Relaxed surfaces of TeY2Si2Mg2 (R3m)

Miller indices refer to the conventional cell with roughly a = 4.3 Å, c = 32.1 Å. A slab's termination, or an adsorbate's site, needn't be the most stable one. Unless it was free, the lattice is the bulk crystal's, which may come from another functional.

A (0001) slab (2 Mg, 2 Si, 1 Te and 2 Y atoms), relaxed in r2SCAN+rVV10 with the first 2 atoms held:
7
Lattice="4.4115 0 0 -2.2058 3.8205 0 0 0 23.2948" pbc="T T F"
Si 0 2.547 11.109
Mg 0 0 11.616
Te 0 0 7.716
Y 2.206 1.273 9.241
Y 2.206 1.273 13.322
Si 0 0 14.684
Mg 0 2.547 15.411

A (10-14) slab (8 Mg, 8 Si, 4 Te and 8 Y atoms), relaxed in r2SCAN+rVV10 with the first 11 atoms held:
28
Lattice="4.4115 0 0 0 11.9331 0 0 0 29.4445" pbc="T T F"
Si 2.206 4.715 11.908
Mg 0 6.181 12.624
Y 0 11.312 13.018
Mg 2.206 1.994 13.192
Si 0 2.079 14.56
Y 2.206 4.685 14.738
Te 2.206 10.341 14.885
Si 0 6.346 15.362
Mg 2.206 7.812 16.078
Y 2.206 1.01 16.473
Mg 0 3.625 16.647
Y 2.206 1.054 7.69
Si 0 10.919 7.728
Si 0 2.845 8.42
Mg 2.206 4.069 9.21
Y 2.206 9.901 9.521
Mg 0 0.429 9.8
Si 2.206 0.453 11.171
Te 0 8.686 11.309
Y 0 3.04 11.363
Si 2.206 3.836 18.01
Y 0 6.249 18.098
Te 0 0.086 18.463
Si 2.206 7.878 18.955
Mg 0 9.324 19.138
Y 0 2.768 19.878
Mg 2.206 5.489 20.334
Te 2.206 3.255 21.909

A (0 1 -1 11) slab (10 Mg, 10 Si, 5 Te and 10 Y atoms), relaxed in r2SCAN+rVV10 with the first 16 atoms held:
35
Lattice="4.4115 0 0 2.2058 17.6829 0 0 0 29.4051" pbc="T T F"
Te 2.206 11.656 12.313
Mg 4.412 6.923 12.429
Y 4.412 13.687 12.863
Mg 4.412 17.103 13.124
Si 4.412 4.282 13.175
Si 2.206 15.784 13.499
Y 4.412 1.511 13.751
Te 4.412 8.629 14.644
Mg 2.206 3.896 14.761
Y 2.206 10.66 15.194
Si 2.206 1.256 15.507
Mg 2.206 14.076 15.455
Si 4.412 12.758 15.83
Y 4.412 16.167 16.082
Te 2.206 5.603 16.976
Mg 4.412 0.87 17.092
Te 4.412 0.157 7.651
Mg 2.206 5.35 8.16
Y 2.206 1.956 8.435
Si 4.412 4.258 8.913
Y 4.412 7.275 9.212
Te 4.412 14.762 10.043
Y 2.206 16.689 10.498
Mg 4.412 2.462 10.807
Si 2.206 7.366 10.799
Si 2.206 1.217 11.259
Y 2.206 4.539 11.382
Y 4.412 7.584 17.376
Mg 4.412 10.89 17.969
Si 2.206 15.969 17.952
Si 2.206 9.564 18.086
Y 2.206 13.095 18.249
Mg 4.412 15.187 19.321
Si 4.412 12.584 20.101
Mg 2.206 11.012 20.394

A (11-20) slab (8 Mg, 8 Si, 4 Te and 8 Y atoms), relaxed in RPBE with the first 14 atoms held:
28
Lattice="7.7486 0 0 2.5829 10.9261 0 0 0 22.0105" pbc="T T F"
Te 3.874 0.064 9.887
Y 1.291 1.754 9.887
Si 6.457 3.545 9.887
Mg 3.874 4.052 9.887
Y 9.04 5.857 9.887
Si 3.874 7.091 9.887
Mg 6.457 8.121 9.887
Te 7.749 0.064 12.124
Y 5.166 1.754 12.124
Si 2.583 3.545 12.124
Mg 7.749 4.052 12.124
Y 5.166 5.857 12.124
Si 7.749 7.091 12.124
Mg 2.583 8.121 12.124
Mg 1.422 5.242 6.743
Te 0.168 0.277 7.364
Si 3.242 3.558 7.381
Si 7.734 7.217 7.611
Y 5.437 5.654 7.912
Y 5.351 1.761 7.972
Mg 2.196 8.606 8.233
Mg 6.07 8.606 13.778
Y 1.477 1.761 14.038
Y 1.562 5.654 14.099
Si 3.86 7.217 14.399
Te 4.042 0.277 14.647
Si 7.116 3.558 14.63
Mg 5.297 5.242 15.268

A (11-20) slab with N added as an adsorbate (8 Mg, 1 N, 8 Si, 4 Te and 8 Y atoms), relaxed in RPBE with the first 14 atoms held:
29
Lattice="7.7486 0 0 2.5829 10.9261 0 0 0 22.0105" pbc="T T F"
Mg 1.422 5.242 5.493
Te 0.168 0.277 6.114
Si 3.242 3.558 6.131
Si 7.734 7.217 6.361
Y 5.351 1.761 6.722
Y 5.437 5.654 6.662
Mg 2.196 8.606 6.983
Te 3.874 0.064 8.637
Y 1.291 1.754 8.637
Si 6.457 3.545 8.637
Mg 3.874 4.052 8.637
Y 9.04 5.857 8.637
Si 3.874 7.091 8.637
Mg 6.457 8.121 8.637
Mg 7.752 4.093 10.796
Si 2.634 3.575 10.936
Mg 2.649 8.027 10.889
Te 10.28 10.923 10.872
Y 5.162 1.827 11.006
Y 5.07 5.753 10.993
Si 7.771 7.081 10.951
N 3.547 6.779 12.371
Y 1.233 1.879 12.826
Y 1.673 5.65 12.924
Mg 6.366 8.335 12.967
Si 6.634 3.721 13.077
Te 3.745 0.299 13.537
Mg 4.106 3.551 13.802
Si 4.406 6.491 13.905

A (11-20) slab with N added as an adsorbate (8 Mg, 1 N, 8 Si, 4 Te and 8 Y atoms, net moment 0.8 μB), relaxed in RPBE with the first 14 atoms held:
29
Lattice="7.7486 0 0 2.5829 10.9261 0 0 0 22.0105" pbc="T T F"
Mg 1.422 5.242 5.493
Te 0.168 0.277 6.114
Si 3.242 3.558 6.131
Si 7.734 7.217 6.361
Y 5.351 1.761 6.722
Y 5.437 5.654 6.662
Mg 2.196 8.606 6.983
Te 3.874 0.064 8.637
Y 1.291 1.754 8.637
Si 6.457 3.545 8.637
Mg 3.874 4.052 8.637
Y 9.04 5.857 8.637
Si 3.874 7.091 8.637
Mg 6.457 8.121 8.637
Te 2.587 10.902 10.748
Mg 7.755 3.943 10.757
Y 5.223 5.775 10.883
Si 7.769 7.12 10.88
Si 2.676 3.562 10.975
Mg 2.634 8.025 10.963
Y 5.211 1.707 11.089
Mg 5.958 8.521 12.541
N 2.501 3.642 12.823
Y 1.364 1.777 12.86
Y 1.38 5.572 12.943
Si 6.683 3.523 13.049
Si 3.837 7.009 13.175
Te 3.909 0.153 13.467
Mg 4.299 4.372 13.572

A (11-20) slab with N added as an adsorbate (8 Mg, 1 N, 8 Si, 4 Te and 8 Y atoms, net moment 1 μB), relaxed in RPBE with the first 14 atoms held:
29
Lattice="7.7486 0 0 2.5829 10.9261 0 0 0 22.0105" pbc="T T F"
Mg 1.422 5.242 5.493
Te 0.168 0.277 6.114
Si 3.242 3.558 6.131
Si 7.734 7.217 6.361
Y 5.351 1.761 6.722
Y 5.437 5.654 6.662
Mg 2.196 8.606 6.983
Te 3.874 0.064 8.637
Y 1.291 1.754 8.637
Si 6.457 3.545 8.637
Mg 3.874 4.052 8.637
Y 9.04 5.857 8.637
Si 3.874 7.091 8.637
Mg 6.457 8.121 8.637
Te 7.721 0.051 10.833
Mg 7.708 4.028 10.839
Si 2.649 3.638 10.865
Y 5.056 5.837 10.927
Mg 2.553 8.124 10.909
Y 5.166 1.801 11.021
Si 7.748 7.026 10.978
Mg 6.104 8.622 12.561
Y 1.469 1.853 12.822
Y 1.641 5.56 12.943
Si 3.832 7.351 13.2
Si 6.763 3.55 13.351
Te 4.031 0.315 13.482
N 8.48 3.703 13.752
Mg 5.109 5.404 14.197

A (11-20) slab with N added as an adsorbate (8 Mg, 1 N, 8 Si, 4 Te and 8 Y atoms), relaxed in RPBE with the first 14 atoms held:
29
Lattice="7.7486 0 0 2.5829 10.9261 0 0 0 22.0105" pbc="T T F"
Mg 1.422 5.242 5.493
Te 0.168 0.277 6.114
Si 3.242 3.558 6.131
Si 7.734 7.217 6.361
Y 5.351 1.761 6.722
Y 5.437 5.654 6.662
Mg 2.196 8.606 6.983
Te 3.874 0.064 8.637
Y 1.291 1.754 8.637
Si 6.457 3.545 8.637
Mg 3.874 4.052 8.637
Y 9.04 5.857 8.637
Si 3.874 7.091 8.637
Mg 6.457 8.121 8.637
Te 7.667 0.023 10.779
Mg 7.778 3.975 10.795
Si 2.667 3.622 10.909
Y 5.082 5.738 10.913
Si 7.761 7.081 10.895
Mg 2.736 8.099 10.875
Y 5.138 1.851 11.131
N 7.333 7.077 12.647
Y 1.402 1.737 12.72
Mg 5.98 8.675 12.778
Y 1.392 5.691 12.887
Si 6.927 3.471 13.213
Si 3.814 7.173 13.178
Te 3.941 0.375 13.578
Mg 5.979 5.835 13.855

A (11-20) slab with N added as an adsorbate (8 Mg, 1 N, 8 Si, 4 Te and 8 Y atoms, net moment 1 μB), relaxed in RPBE with the first 14 atoms held:
29
Lattice="7.7486 0 0 2.5829 10.9261 0 0 0 22.0105" pbc="T T F"
Mg 1.422 5.242 5.493
Te 0.168 0.277 6.114
Si 3.242 3.558 6.131
Si 7.734 7.217 6.361
Y 5.351 1.761 6.722
Y 5.437 5.654 6.662
Mg 2.196 8.606 6.983
Te 3.874 0.064 8.637
Y 1.291 1.754 8.637
Si 6.457 3.545 8.637
Mg 3.874 4.052 8.637
Y 9.04 5.857 8.637
Si 3.874 7.091 8.637
Mg 6.457 8.121 8.637
Mg 7.789 3.975 10.817
Si 2.651 3.721 10.902
Y 5.186 5.708 10.942
Si 7.736 7.087 10.92
Mg 2.521 8.146 10.912
Te 0.045 0.179 10.968
Y 5.125 1.773 11.074
Mg 5.89 8.627 12.33
Si 6.481 3.705 12.998
Si 3.77 7.007 13.085
Y 1.468 2.109 13.237
Y 8.964 5.537 13.332
Te 3.911 0.19 13.436
Mg 4.038 4.237 13.739
N 2.122 3.842 14.193

A (11-20) slab (8 Mg, 8 Si, 4 Te and 8 Y atoms), relaxed in RPBE with the first 14 atoms held:
28
Lattice="7.7486 0 0 2.5829 10.9261 0 0 0 22.0105" pbc="T T F"
Mg 1.422 5.242 5.493
Te 0.168 0.277 6.114
Si 3.242 3.558 6.131
Si 7.734 7.217 6.361
Y 5.351 1.761 6.722
Y 5.437 5.654 6.662
Mg 2.196 8.606 6.983
Te 3.874 0.064 8.637
Y 1.291 1.754 8.637
Si 6.457 3.545 8.637
Mg 3.874 4.052 8.637
Y 9.04 5.857 8.637
Si 3.874 7.091 8.637
Mg 6.457 8.121 8.637
Te 7.66 0.001 10.755
Mg 7.726 4.025 10.832
Si 2.643 3.623 10.926
Y 5.08 5.795 10.9
Si 7.762 7.072 10.925
Mg 2.592 8.069 10.913
Y 5.133 1.825 11.113
Mg 6.042 8.537 12.563
Y 1.402 1.698 12.693
Y 1.496 5.613 12.889
Si 3.813 7.159 13.205
Si 6.98 3.444 13.272
Te 3.913 0.224 13.487
Mg 5.167 5.1 14
